Relaxed structures from a DFT study of N on P's site at the intrinsic stacking fault on (111) in InP (F-43m)

They can include metastable forms, forms that only their symmetry keeps from distorting, and reference structures, such as a clean host or a free molecule. Many lattices were held, and may come from another functional. Learned potentials proposed many of the starting structures, and made any amorphous part.

A periodic cell with the fault and a point defect at one site (96 In, 1 N and 95 P atoms), relaxed in r2SCAN:
192
Lattice="12.6145 -7.283 0 0 14.566 0 0 0 27.4822" pbc="T T T"
In 6.316 -3.647 -0.002
In 6.3 3.636 -0.002
In 0 7.291 -0.002
P 6.321 -3.651 2.578
P 10.514 -3.643 2.577
P 0 -0.001 2.575
P 4.203 -0.003 2.577
P 8.409 -0.001 2.563
P 2.1 3.64 2.577
P 6.294 3.633 2.578
P 10.511 3.643 2.577
P 0 7.298 2.578
P 4.204 7.282 2.563
P 8.411 7.28 2.577
P 2.103 10.926 2.577
In 2.099 -1.213 3.443
In 6.31 -1.218 3.427
In 10.513 -1.21 3.427
In 0 2.423 3.442
In 8.405 2.425 3.427
In 2.101 6.073 3.427
In 6.304 6.065 3.427
In 10.515 6.07 3.442
In 4.209 9.708 3.427
In 8.423 -4.864 3.455
In 4.192 2.419 3.456
In 0 9.725 3.456
P 8.436 -4.872 6.04
P 6.313 -1.22 6.003
P 10.513 -1.207 6.003
P -0.001 2.424 6.024
P 4.177 2.411 6.04
P 8.401 2.424 6.003
P 2.1 6.076 6.003
P 6.3 6.064 6.003
P 10.513 6.069 6.023
P -0.001 9.741 6.04
P 4.212 9.707 6.003
P 2.1 13.352 6.024
In 10.541 -6.087 6.929
In 4.21 -2.431 6.86
In 8.417 -2.43 6.866
In 2.072 1.196 6.929
In 6.301 1.207 6.866
In 10.509 1.221 6.866
In -0.001 4.861 6.86
In 4.196 4.853 6.865
In 8.404 4.852 6.86
In 2.104 8.504 6.865
In 6.312 8.49 6.866
In -0.001 12.172 6.929
P 4.21 -2.431 9.431
P 8.419 -2.427 9.441
P 6.303 1.205 9.441
P 10.506 1.221 9.441
P 0 4.861 9.431
P 4.195 4.856 9.441
P 8.404 4.852 9.431
P 2.107 8.505 9.441
P 6.311 8.488 9.441
P 10.56 -6.097 9.524
P 2.054 1.186 9.524
P 0 12.194 9.524
In 6.314 -3.646 10.287
In 10.52 -3.643 10.304
In 4.2 -0.007 10.305
In 8.409 0 10.311
In 2.095 3.64 10.304
In 6.3 3.638 10.287
In 10.509 3.649 10.305
In 0 7.29 10.287
In 4.205 7.283 10.311
In 8.415 7.276 10.304
In 2.106 10.932 10.305
In 0 0.001 10.614
P 6.324 -3.65 12.867
P 10.562 -3.718 12.879
N 0.001 0.001 12.88
P 4.113 -0.004 12.88
P 8.41 0.001 12.892
P 2.053 3.565 12.879
P 6.291 3.633 12.866
P 10.555 3.724 12.879
P 0 7.302 12.866
P 4.206 7.284 12.892
P 8.503 7.279 12.879
P 2.061 11.006 12.879
In 10.764 -6.213 13.633
In 1.852 1.07 13.634
In 0.001 12.429 13.633
In 8.449 -2.464 13.726
In 4.217 -2.434 13.719
In 6.256 1.199 13.726
In 10.525 1.267 13.726
In 4.166 4.819 13.726
In 8.398 4.849 13.718
In 0 4.869 13.718
In 2.09 8.549 13.726
In 6.36 8.482 13.726
P 10.563 -6.098 16.238
P 2.055 1.186 16.239
P 0.001 12.196 16.239
P 4.216 -2.433 16.299
P 8.422 -2.435 16.305
P 6.296 1.209 16.306
P 10.515 1.228 16.305
P 4.194 4.848 16.305
P 0.001 4.867 16.299
P 8.401 4.85 16.299
P 2.103 8.511 16.305
P 6.321 8.492 16.305
In 10.528 -3.668 17.128
In 4.176 0.001 17.129
In 2.089 3.615 17.128
In 10.529 3.668 17.128
In 8.442 7.284 17.129
In 2.087 10.951 17.129
In 6.316 -3.645 17.162
In 0.002 0 17.227
In 8.411 0.001 17.151
In 6.301 3.638 17.162
In 0.001 7.292 17.161
In 4.207 7.284 17.151
P 10.516 -3.653 19.714
P 6.309 -3.642 19.737
P 4.195 0.003 19.715
P 8.411 0 19.729
P 2.101 3.63 19.714
P 6.308 3.641 19.737
P 10.521 3.649 19.714
P 0.001 7.283 19.737
P 4.206 7.283 19.729
P 8.422 7.286 19.714
P 2.095 10.932 19.714
P 0.001 0 19.785
In 8.414 -4.858 20.591
In 2.112 -1.219 20.609
In 6.301 -1.208 20.584
In 10.512 -1.224 20.583
In 0.001 2.438 20.608
In 4.202 2.426 20.592
In 8.419 2.431 20.583
In 2.105 6.06 20.583
In 6.316 6.075 20.583
In 10.504 6.064 20.608
In 0.001 9.714 20.591
In 4.197 9.714 20.583
P 8.412 -4.857 23.17
P 2.108 -1.217 23.185
P 6.306 -1.213 23.166
P 10.513 -1.217 23.165
P 0.001 2.432 23.185
P 4.204 2.426 23.17
P 8.413 2.428 23.165
P 2.103 6.066 23.165
P 6.31 6.07 23.165
P 10.508 6.066 23.185
P 0.001 9.712 23.17
P 4.203 9.711 23.165
In 10.512 -6.069 24.039
In 4.211 -2.431 24.042
In 8.41 -2.428 24.029
In 2.104 1.213 24.039
In 6.309 1.214 24.029
In 10.513 1.212 24.029
In 0.001 4.861 24.042
In 4.207 4.855 24.029
In 8.405 4.852 24.042
In 2.103 8.495 24.029
In 6.307 8.497 24.029
In 0.001 12.137 24.039
P 10.513 -6.07 26.617
P 4.211 -2.431 26.622
P 8.412 -2.43 26.609
P 2.103 1.213 26.618
P 6.306 1.212 26.609
P 10.512 1.215 26.609
P 0.001 4.861 26.621
P 4.203 4.854 26.609
P 8.405 4.851 26.622
P 2.103 8.498 26.609
P 6.31 8.495 26.609
P 0.001 12.137 26.618
In 10.514 -3.642 27.479
In 0.001 -0.001 27.478
In 4.206 -0.001 27.479
In 8.41 -0.001 27.468
In 2.103 3.641 27.479
In 10.512 3.641 27.479
In 4.205 7.282 27.468
In 8.41 7.281 27.479
In 2.104 10.924 27.479

A periodic cell with the fault and a point defect at one site (96 In, 1 N and 95 P atoms), relaxed in r2SCAN:
192
Lattice="12.6145 -7.283 0 0 14.566 0 0 0 27.4822" pbc="T T T"
P 6.31 -3.642 2.569
P 10.511 -3.641 2.558
P 0 0 2.565
P 4.205 0 2.565
P 8.412 -0.002 2.568
P 2.103 3.642 2.565
P 6.309 3.642 2.557
P 10.51 3.641 2.568
P 0.001 7.285 2.569
P 4.204 7.285 2.568
P 8.408 7.281 2.569
P 2.103 10.923 2.558
In 8.413 -4.857 3.43
In 12.613 -4.854 3.424
In 6.307 -1.214 3.428
In 10.516 -1.216 3.43
In 4.207 2.429 3.424
In 8.406 2.426 3.43
In 2.103 6.069 3.428
In 6.304 6.066 3.43
In 10.513 6.069 3.428
In 0.001 9.714 3.43
In 4.205 9.715 3.43
In 2.103 13.35 3.424
P 8.417 -4.86 6.01
P 2.103 -1.215 6.004
P 6.308 -1.215 6.006
P 10.52 -1.218 6.01
P 0 2.427 6.004
P 4.206 2.428 6.004
P 8.403 2.423 6.01
P 2.103 6.069 6.006
P 6.3 6.064 6.01
P 10.513 6.069 6.006
P 0 9.718 6.01
P 4.206 9.719 6.01
In 10.52 -6.075 6.88
In 4.206 -2.419 6.879
In 8.412 -2.429 6.863
In 2.103 1.213 6.859
In 6.3 1.208 6.879
In 10.512 1.213 6.862
In 0.009 4.85 6.879
In 4.197 4.851 6.879
In 8.409 4.854 6.862
In 2.103 8.498 6.863
In 6.308 8.496 6.862
In 0 12.147 6.88
P 8.409 -2.427 9.438
P 2.104 1.214 9.439
P 10.512 1.213 9.439
P 8.413 4.856 9.438
P 2.104 8.494 9.438
P 6.308 8.496 9.439
P 10.531 -6.078 9.461
P 4.203 -2.409 9.46
P 6.29 1.205 9.46
P 0.017 4.843 9.46
P 4.19 4.843 9.46
P 0.003 12.157 9.461
In 6.304 -3.641 10.302
In 10.511 -3.641 10.3
In 8.407 0.002 10.303
In 6.311 3.642 10.298
In 10.517 3.643 10.303
In 0 7.278 10.302
In 4.206 7.278 10.303
In 8.414 7.285 10.303
In 2.104 10.922 10.3
In 0.029 0.015 10.363
In 4.179 0.015 10.363
In 2.103 3.61 10.363
P 10.506 -3.638 12.877
P 8.405 0.005 12.885
P 12.612 -0.007 12.884
P 6.314 3.645 12.875
P 10.519 3.642 12.885
P 4.207 7.275 12.885
P 8.415 7.287 12.885
P 2.103 10.917 12.877
P 6.3 10.925 12.884
P 0.047 0.027 12.964
P 4.158 0.026 12.964
P 2.103 3.587 12.964
In 10.516 -6.062 13.745
In 8.404 -2.426 13.737
In 12.61 -2.435 13.745
In 6.304 1.221 13.745
In 10.512 1.213 13.746
In 4.21 4.847 13.745
In 8.415 4.858 13.738
In 2.102 8.49 13.737
In 6.307 8.496 13.746
In 0.008 12.137 13.745
In 4.197 12.137 13.746
In 2.103 1.214 14.046
P 10.602 -6.063 16.32
P 4.154 -2.353 16.321
P 8.393 -2.419 16.318
N 2.103 1.214 16.312
P 6.217 1.22 16.32
P 10.512 1.214 16.328
P 0.04 4.774 16.321
P 4.165 4.774 16.32
P 8.425 4.864 16.318
P 2.102 8.478 16.318
P 6.307 8.496 16.328
P 0.05 12.214 16.32
In 0.251 0.146 17.06
In 3.955 0.145 17.06
In 2.102 3.352 17.06
In 6.266 -3.609 17.163
In 10.502 -3.636 17.165
In 8.36 0.019 17.162
In 6.317 3.647 17.167
In 10.554 3.675 17.163
In 0.008 7.231 17.163
In 4.196 7.23 17.162
In 8.459 7.302 17.163
In 2.102 10.913 17.165
P 10.513 -3.641 19.742
P 0.047 0.028 19.657
P 4.156 0.028 19.658
P 8.399 0.01 19.736
P 12.611 -0.013 19.737
P 2.102 3.586 19.658
P 6.306 3.641 19.744
P 10.525 3.646 19.736
P 4.208 7.269 19.735
P 8.42 7.293 19.736
P 2.102 10.926 19.742
P 6.294 10.929 19.736
In 6.268 -1.191 20.542
In 2.102 6.024 20.542
In 10.551 6.092 20.541
In 8.406 -4.844 20.595
In 2.102 -1.203 20.595
In 10.5 -1.215 20.595
In 0.008 2.423 20.595
In 4.195 2.423 20.596
In 8.414 2.439 20.596
In 6.319 6.068 20.595
In 0.007 9.703 20.595
In 4.198 9.701 20.595
P 6.289 -1.203 23.133
P 2.102 6.05 23.133
P 10.53 6.08 23.132
P 8.406 -4.851 23.172
P 2.103 -1.213 23.17
P 10.507 -1.211 23.172
P 0 2.428 23.17
P 4.203 2.427 23.171
P 8.414 2.432 23.172
P 6.312 6.072 23.172
P 0.001 9.706 23.172
P 4.203 9.706 23.172
In 10.511 -6.069 24.026
In 4.206 -2.428 24.026
In 8.393 -2.417 24.015
In 2.102 1.214 24.034
In 6.308 1.214 24.025
In 10.513 1.214 24.035
In -0.001 4.857 24.026
In 4.205 4.857 24.025
In 8.427 4.866 24.014
In 2.103 8.478 24.015
In 6.308 8.498 24.035
In -0.001 12.138 24.025
P 10.511 -6.069 26.605
P 4.206 -2.428 26.605
P 8.403 -2.423 26.597
P 2.102 1.214 26.61
P 6.308 1.213 26.604
P 10.513 1.214 26.613
P 0 4.857 26.605
P 4.205 4.857 26.604
P 8.417 4.86 26.596
P 2.103 8.489 26.597
P 6.307 8.498 26.613
P -0.001 12.138 26.605
In 6.308 -3.64 27.472
In 10.508 -3.638 27.459
In -0.001 0 27.468
In 4.206 0 27.469
In 8.41 0 27.472
In 2.103 3.643 27.469
In 6.312 3.645 27.457
In 10.512 3.643 27.472
In 0.001 7.283 27.472
In 4.205 7.284 27.472
In 8.41 7.283 27.472
In 2.103 10.92 27.459

A periodic cell with the fault and a point defect at one site (96 In, 1 N and 95 P atoms), relaxed in r2SCAN:
192
Lattice="12.6145 -7.283 0 0 14.566 0 0 0 27.4822" pbc="T T T"
In 10.524 -3.649 0.023
In 0.002 0.002 0.005
In 4.202 0.001 0.006
In 2.102 3.639 0.006
In 6.295 3.635 0.023
In 2.102 10.939 0.023
P 10.537 -3.657 2.607
P 6.312 -3.643 2.572
P 0.001 0.001 2.585
P 4.202 0.001 2.587
P 8.413 -0.004 2.572
P 2.102 3.64 2.587
P 6.28 3.626 2.607
P 10.506 3.64 2.571
P 0.001 7.288 2.572
P 4.203 7.288 2.572
P 8.405 7.279 2.571
P 2.101 10.954 2.607
In 6.309 -1.215 3.433
In 10.517 -1.216 3.434
In 8.405 2.423 3.433
In 12.612 2.433 3.433
In 2.102 6.072 3.433
In 6.301 6.067 3.433
In 10.509 6.068 3.432
In 4.206 9.716 3.434
In 8.413 9.706 3.433
In 2.102 -1.179 3.491
In 0.03 2.41 3.491
In 4.173 2.41 3.491
P 6.301 -1.211 6.005
P 10.515 -1.213 6.01
P 8.408 2.424 6.009
P 12.612 2.43 6.009
P 2.102 6.063 6.005
P 6.304 6.07 6.009
P 10.518 6.073 6.004
P 4.206 9.713 6.01
P 8.41 9.707 6.009
P 2.102 -1.154 6.085
P 0.051 2.398 6.085
P 4.152 2.397 6.085
In 10.518 -6.062 6.866
In 8.405 -2.425 6.852
In 12.611 -2.436 6.866
In 6.301 1.221 6.866
In 10.512 1.214 6.874
In 4.208 4.847 6.866
In 8.415 4.858 6.851
In 2.102 8.492 6.852
In 6.307 8.497 6.874
In 0.008 12.14 6.866
In 4.196 12.14 6.866
In 2.102 1.214 7.178
P 10.604 -6.071 9.435
P 8.397 -2.42 9.425
P 4.162 -2.347 9.436
N 2.102 1.214 9.442
P 6.216 1.212 9.435
P 10.512 1.214 9.45
P 0.049 4.778 9.436
P 4.158 4.778 9.435
P 8.424 4.864 9.425
P 2.103 8.483 9.425
P 6.308 8.496 9.45
P 0.044 12.219 9.435
In 0.251 0.145 10.198
In 3.954 0.146 10.197
In 2.103 3.352 10.197
In 6.272 -3.605 10.286
In 10.508 -3.638 10.271
In 8.36 0.013 10.286
In 6.314 3.646 10.27
In 10.549 3.678 10.287
In 0.014 7.234 10.286
In 4.191 7.234 10.286
In 8.46 7.297 10.287
In 2.103 10.919 10.271
P 0.05 0.029 12.8
P 4.155 0.029 12.8
P 2.103 3.584 12.8
P 6.297 -3.635 12.865
P 10.505 -3.637 12.853
P 8.398 0.005 12.864
P 6.316 3.646 12.853
P 10.523 3.649 12.865
P 0.001 7.271 12.865
P 4.204 7.27 12.864
P 8.422 7.289 12.865
P 2.103 10.916 12.853
In 10.543 -6.07 13.691
In 4.192 -2.401 13.691
In 8.405 -2.425 13.722
In 6.277 1.212 13.69
In 10.512 1.214 13.717
In 0.017 4.831 13.691
In 4.189 4.83 13.69
In 8.415 4.858 13.723
In 2.102 8.491 13.722
In 6.307 8.496 13.717
In 0.014 12.165 13.691
In 2.102 1.214 13.793
P 10.523 -6.074 16.283
P 4.206 -2.417 16.282
P 8.413 -2.429 16.304
P 6.299 1.209 16.282
P 10.513 1.214 16.301
P 4.197 4.849 16.282
P 0.01 4.85 16.282
P 8.409 4.854 16.304
P 2.103 8.5 16.304
P 6.308 8.497 16.301
P 0.002 12.15 16.282
P 2.103 1.214 16.357
In 10.522 -3.646 17.147
In 6.3 3.637 17.148
In 2.104 10.935 17.147
In 6.304 -3.638 17.153
In 4.214 -0.004 17.179
In 8.404 0.003 17.153
In 10.518 3.646 17.153
In 2.104 3.652 17.18
In 0.002 7.278 17.153
In 4.205 7.277 17.153
In 8.417 7.286 17.153
In 12.607 7.278 17.181
P 6.307 -3.64 19.734
P 10.515 -3.642 19.728
P 8.408 0 19.734
P 6.306 3.641 19.729
P 10.514 3.643 19.734
P 0.001 7.281 19.734
P 4.205 7.281 19.734
P 8.412 7.284 19.734
P 2.103 10.927 19.728
P 4.21 -0.002 19.754
P 2.103 3.647 19.754
P 12.611 7.281 19.755
In 8.411 -4.854 20.594
In 12.613 -4.853 20.605
In 6.314 -1.217 20.61
In 10.512 -1.215 20.594
In 4.208 2.429 20.605
In 8.41 2.429 20.594
In 2.103 6.076 20.61
In 6.308 6.068 20.594
In 10.507 6.066 20.61
In 0.002 9.711 20.594
In 4.204 9.711 20.594
In 2.103 13.349 20.605
P 8.412 -4.856 23.175
P 2.103 -1.215 23.183
P 6.312 -1.216 23.19
P 10.513 -1.215 23.175
P -0.001 2.429 23.183
P 4.206 2.428 23.183
P 8.409 2.427 23.175
P 2.103 6.075 23.19
P 6.306 6.069 23.175
P 10.507 6.066 23.189
P 0.001 9.713 23.175
P 4.204 9.712 23.175
In 10.512 -6.069 24.045
In 4.206 -2.428 24.046
In 8.417 -2.432 24.048
In 2.102 1.214 24.042
In 6.308 1.214 24.046
In 10.513 1.214 24.034
In 0 4.856 24.046
In 4.206 4.856 24.046
In 8.403 4.851 24.048
In 2.102 8.505 24.048
In 6.307 8.498 24.034
In 0 12.138 24.045
P 10.513 -6.07 26.625
P 4.205 -2.426 26.625
P 8.422 -2.435 26.629
P 2.102 1.214 26.621
P 6.306 1.213 26.625
P 10.512 1.214 26.612
P 8.397 4.848 26.628
P 0.001 4.855 26.625
P 4.203 4.855 26.625
P 2.102 8.511 26.629
P 6.307 8.497 26.612
P -0.001 12.14 26.625
In 6.311 -3.642 27.478
In 8.412 -0.002 27.477
In 10.508 3.641 27.477
In 0.001 7.287 27.478
In 4.204 7.286 27.478
In 8.407 7.281 27.477

A periodic cell with the fault and a point defect at one site (96 In, 1 N and 95 P atoms), relaxed in r2SCAN:
192
Lattice="12.6145 -7.283 0 0 14.566 0 0 0 27.4822" pbc="T T T"
In 10.507 -3.65 0
In 4.2 0.008 0
In 8.409 0 0.005
In 2.107 3.634 0
In 10.521 3.642 0
In 4.204 7.283 0.005
In 8.414 7.291 0
In 2.093 10.925 0
In 0 0.001 0.303
P 10.557 -3.719 2.57
P 6.295 -3.635 2.566
N -0.001 0 2.566
P 4.115 -0.001 2.57
P 8.409 0 2.58
P 2.057 3.564 2.57
P 6.32 3.648 2.566
P 10.557 3.72 2.57
P 0 7.268 2.566
P 4.205 7.282 2.58
P 8.499 7.282 2.57
P 2.058 11.002 2.57
In 1.851 -1.069 3.318
In 0 2.137 3.318
In 10.763 6.215 3.318
In 8.405 -4.853 3.41
In 10.522 -1.264 3.416
In 6.259 -1.198 3.415
In 4.21 2.43 3.41
In 8.448 2.462 3.416
In 2.092 6.019 3.415
In 6.356 6.085 3.416
In 0 9.705 3.41
In 4.167 9.744 3.415
P 2.055 -1.187 5.914
P 0 2.373 5.914
P 10.56 6.096 5.914
P 8.412 -4.856 5.989
P 6.298 -1.206 5.988
P 10.51 -1.226 5.988
P 4.203 2.427 5.989
P 8.422 2.432 5.988
P 2.105 6.057 5.988
P 6.317 6.077 5.989
P 0 9.713 5.989
P 4.193 9.715 5.988
In 10.52 -6.073 6.848
In 4.168 -2.406 6.794
In 8.4 -2.431 6.846
In 2.096 1.21 6.848
In 6.31 1.224 6.845
In 10.52 1.207 6.846
In 0 4.812 6.795
In 4.215 4.852 6.846
In 8.448 4.877 6.795
In 2.095 8.49 6.845
In 6.305 8.507 6.845
In 0 12.146 6.848
P 10.513 -6.069 9.421
P 4.188 -2.418 9.384
P 8.406 -2.427 9.422
P 2.102 1.214 9.421
P 6.311 1.218 9.421
P 10.514 1.21 9.422
P 0 4.836 9.385
P 4.209 4.856 9.422
P 8.427 4.865 9.385
P 2.101 8.493 9.421
P 6.305 8.5 9.421
P 0 12.14 9.421
In 6.292 -3.632 10.268
In 10.513 -3.64 10.281
In 0.001 0.001 10.288
In 4.206 0 10.28
In 8.41 0 10.286
In 2.103 3.642 10.281
In 10.512 3.641 10.281
In 6.324 3.651 10.269
In 0.001 7.264 10.269
In 4.205 7.283 10.286
In 8.41 7.283 10.281
In 2.104 10.925 10.28
P 6.301 -3.636 12.856
P 10.513 -3.639 12.865
P 0 0.002 12.87
P 4.206 0 12.865
P 8.41 0.002 12.869
P 2.101 3.644 12.866
P 6.313 3.647 12.856
P 10.511 3.644 12.865
P 0 7.278 12.856
P 4.205 7.285 12.869
P 8.409 7.283 12.865
P 2.104 10.926 12.865
In 10.511 -6.067 13.73
In 4.205 -2.426 13.738
In 8.406 -2.429 13.726
In 2.104 1.216 13.73
In 6.307 1.22 13.727
In 10.516 1.214 13.726
In 0 4.857 13.738
In 4.208 4.854 13.726
In 8.41 4.857 13.738
In 2.099 8.497 13.726
In 6.308 8.503 13.726
In 0 12.138 13.729
P 10.512 -6.067 16.314
P 4.208 -2.427 16.322
P 8.41 -2.427 16.312
P 2.103 1.216 16.314
P 6.306 1.217 16.312
P 10.514 1.217 16.312
P 0 4.861 16.323
P 4.205 4.856 16.312
P 8.407 4.856 16.322
P 2.101 8.5 16.312
P 6.309 8.5 16.312
P 0 12.14 16.314
In 6.313 -3.642 17.183
In 10.512 -3.64 17.178
In 0 0.002 17.174
In 4.205 0.003 17.178
In 8.41 0.002 17.168
In 2.103 3.643 17.178
In 6.302 3.641 17.183
In 10.513 3.644 17.177
In 0 7.291 17.183
In 4.205 7.285 17.168
In 8.41 7.286 17.178
In 2.102 10.926 17.177
P 8.409 0.002 19.746
P 4.204 7.285 19.746
P 6.318 -3.646 19.762
P 10.513 -3.64 19.757
P -0.001 0.002 19.753
P 4.203 0.001 19.757
P 2.1 3.643 19.757
P 6.296 3.637 19.762
P 10.512 3.645 19.757
P 0 7.298 19.762
P 8.411 7.284 19.757
P 2.102 10.928 19.757
In 8.421 -4.86 20.636
In 2.1 -1.211 20.62
In 6.309 -1.214 20.611
In 10.513 -1.209 20.611
In 0 2.427 20.62
In 4.193 2.423 20.636
In 8.407 2.429 20.611
In 2.102 6.074 20.611
In 6.305 6.069 20.611
In 10.514 6.073 20.62
In 0 9.726 20.636
In 4.207 9.712 20.611
P 8.435 -4.869 23.221
P 2.101 -1.212 23.201
P 6.31 -1.216 23.188
P 10.513 -1.209 23.188
P 0 2.427 23.201
P 4.179 2.414 23.221
P 8.405 2.427 23.188
P 2.101 6.074 23.188
P 6.304 6.067 23.188
P 10.513 6.071 23.201
P 0 9.741 23.221
P 4.209 9.71 23.188
In 4.207 -2.428 24.05
In 8.414 -2.429 24.049
In 6.303 1.212 24.049
In 10.512 1.219 24.049
In 0 4.859 24.05
In 4.201 4.854 24.049
In 8.407 4.855 24.05
In 2.103 8.503 24.049
In 6.311 8.495 24.049
In 10.542 -6.085 24.104
In 2.072 1.198 24.104
In 0 12.174 24.104
P 4.198 -2.424 26.623
P 8.411 -2.428 26.625
P 6.306 1.213 26.625
P 10.511 1.215 26.625
P -0.001 4.848 26.623
P 4.203 4.855 26.625
P 8.415 4.859 26.623
P 2.103 8.498 26.625
P 6.307 8.496 26.625
P 10.562 -6.098 26.698
P 2.052 1.185 26.698
P 0 12.197 26.698
In 6.302 -3.638 27.473
In 6.313 3.645 27.473
In 0 7.277 27.473

A periodic cell with the fault and a point defect at one site (96 In, 1 N and 95 P atoms), relaxed in r2SCAN:
192
Lattice="12.6145 -7.283 0 0 14.566 0 0 0 27.4822" pbc="T T T"
P 0.048 0.028 2.48
P 4.158 0.029 2.481
P 2.103 3.588 2.48
P 10.514 -3.641 2.557
P 8.4 0.01 2.555
P 12.612 -0.012 2.554
P 6.306 3.642 2.556
P 10.525 3.647 2.555
P 4.208 7.271 2.555
P 8.42 7.293 2.555
P 2.103 10.927 2.557
P 6.295 10.929 2.554
In 8.407 -4.844 3.412
In 2.103 -1.204 3.414
In 6.27 -1.191 3.362
In 10.502 -1.215 3.412
In 0.008 2.425 3.414
In 4.199 2.425 3.415
In 8.413 2.44 3.412
In 2.103 6.027 3.362
In 6.319 6.067 3.413
In 10.551 6.092 3.362
In 0.008 9.703 3.412
In 4.198 9.704 3.412
P 8.406 -4.851 5.989
P 2.102 -1.212 5.989
P 6.291 -1.204 5.952
P 10.508 -1.211 5.989
P 0.001 2.428 5.989
P 4.205 2.428 5.989
P 8.413 2.432 5.99
P 2.102 6.051 5.952
P 6.312 6.071 5.99
P 10.528 6.079 5.952
P 0.001 9.706 5.989
P 4.204 9.707 5.99
In 10.511 -6.068 6.843
In 4.206 -2.427 6.843
In 8.395 -2.418 6.833
In 6.309 1.214 6.844
In 0 4.857 6.843
In 4.205 4.858 6.844
In 8.425 4.865 6.833
In 2.103 8.48 6.833
In -0.001 12.138 6.843
In 2.103 1.215 6.851
In 10.512 1.215 6.853
In 6.307 8.498 6.853
P 10.512 -6.069 9.421
P 4.206 -2.427 9.421
P 8.404 -2.424 9.414
P 2.103 1.215 9.428
P 6.308 1.213 9.422
P 10.512 1.215 9.431
P 0.001 4.857 9.421
P 4.205 4.857 9.422
P 8.417 4.86 9.415
P 2.103 8.491 9.414
P 6.308 8.497 9.431
P -0.001 12.139 9.421
In 6.308 -3.639 10.292
In 10.509 -3.639 10.28
In 0 0 10.289
In 4.206 0 10.291
In 8.409 -0.001 10.293
In 2.103 3.643 10.291
In 6.312 3.645 10.281
In 10.512 3.644 10.293
In 0.002 7.283 10.292
In 4.204 7.283 10.293
In 8.411 7.283 10.293
In 2.103 10.921 10.28
P 6.309 -3.638 12.876
P 10.513 -3.641 12.867
P 0 0 12.873
P 4.205 0 12.874
P 8.409 -0.002 12.877
P 2.103 3.642 12.874
P 6.307 3.642 12.867
P 10.511 3.644 12.877
P 0.003 7.283 12.876
P 4.202 7.283 12.877
P 8.412 7.281 12.877
P 2.103 10.925 12.867
In 10.514 -6.067 13.739
In 4.203 -2.428 13.74
In 8.415 -2.43 13.744
In 2.102 1.214 13.737
In 6.306 1.216 13.739
In 10.513 1.214 13.734
In -0.001 4.854 13.739
In 4.206 4.854 13.739
In 8.405 4.853 13.744
In 2.103 8.502 13.744
In 6.308 8.497 13.734
In 0.002 12.139 13.739
P 10.515 -6.07 16.324
P 4.205 -2.426 16.325
P 8.422 -2.434 16.33
P 2.102 1.214 16.321
P 6.306 1.213 16.325
P 10.513 1.214 16.317
P 8.398 4.848 16.33
P 0.002 4.855 16.325
P 4.203 4.854 16.325
P 2.103 8.511 16.33
P 6.308 8.498 16.318
P 0 12.141 16.325
In 6.311 -3.641 17.179
In 10.525 -3.648 17.203
In 0.003 0.002 17.188
In 4.202 0.002 17.187
In 8.412 -0.002 17.177
In 2.103 3.639 17.187
In 6.295 3.634 17.204
In 10.51 3.642 17.177
In 0.002 7.286 17.179
In 4.204 7.286 17.177
In 8.409 7.281 17.177
In 2.103 10.939 17.203
P 10.538 -3.656 19.787
P 6.312 -3.642 19.755
P 0.001 0.001 19.768
P 4.204 0.001 19.767
P 8.412 -0.003 19.754
P 2.103 3.64 19.767
P 6.282 3.627 19.787
P 10.508 3.641 19.754
P 0.002 7.287 19.755
P 4.203 7.287 19.754
P 8.407 7.28 19.753
P 2.103 10.954 19.787
In 8.414 -4.858 20.614
In 6.31 -1.215 20.617
In 10.517 -1.215 20.615
In 8.406 2.425 20.615
In 2.103 6.072 20.617
In 6.303 6.068 20.615
In 10.51 6.068 20.616
In -0.001 9.716 20.615
In 4.206 9.715 20.615
In 2.103 -1.179 20.67
In 0.03 2.411 20.67
In 4.175 2.411 20.671
P 8.41 -4.857 23.191
P 6.301 -1.211 23.19
P 10.513 -1.214 23.191
P 8.409 2.426 23.191
P 2.102 6.062 23.19
P 6.305 6.07 23.191
P 10.517 6.072 23.19
P -0.001 9.712 23.191
P 4.205 9.711 23.191
P 2.102 -1.156 23.264
P 0.05 2.398 23.264
P 4.154 2.398 23.264
In 10.517 -6.061 24.048
In 8.405 -2.425 24.04
In 12.609 -2.436 24.048
In 6.302 1.221 24.048
In 4.209 4.847 24.048
In 8.414 4.858 24.039
In 2.102 8.491 24.04
In 0.009 12.138 24.048
In 4.195 12.138 24.049
In 10.512 1.214 24.054
In 6.307 8.497 24.054
In 2.102 1.214 24.351
P 10.602 -6.069 26.618
P 8.396 -2.42 26.615
P 4.159 -2.35 26.618
N 2.103 1.214 26.614
P 6.217 1.214 26.618
P 10.512 1.214 26.629
P 0.044 4.777 26.618
P 4.159 4.778 26.618
P 8.422 4.863 26.615
P 2.102 8.482 26.615
P 6.307 8.497 26.629
P 0.045 12.217 26.618
In 0.252 0.146 27.366
In 3.954 0.145 27.367
In 2.103 3.352 27.367
In 6.268 -3.607 27.464
In 10.507 -3.639 27.46
In 8.361 0.017 27.464
In 6.312 3.645 27.459
In 10.551 3.676 27.464
In 0.01 7.232 27.463
In 4.195 7.233 27.464
In 8.459 7.3 27.464
In 2.102 10.919 27.46
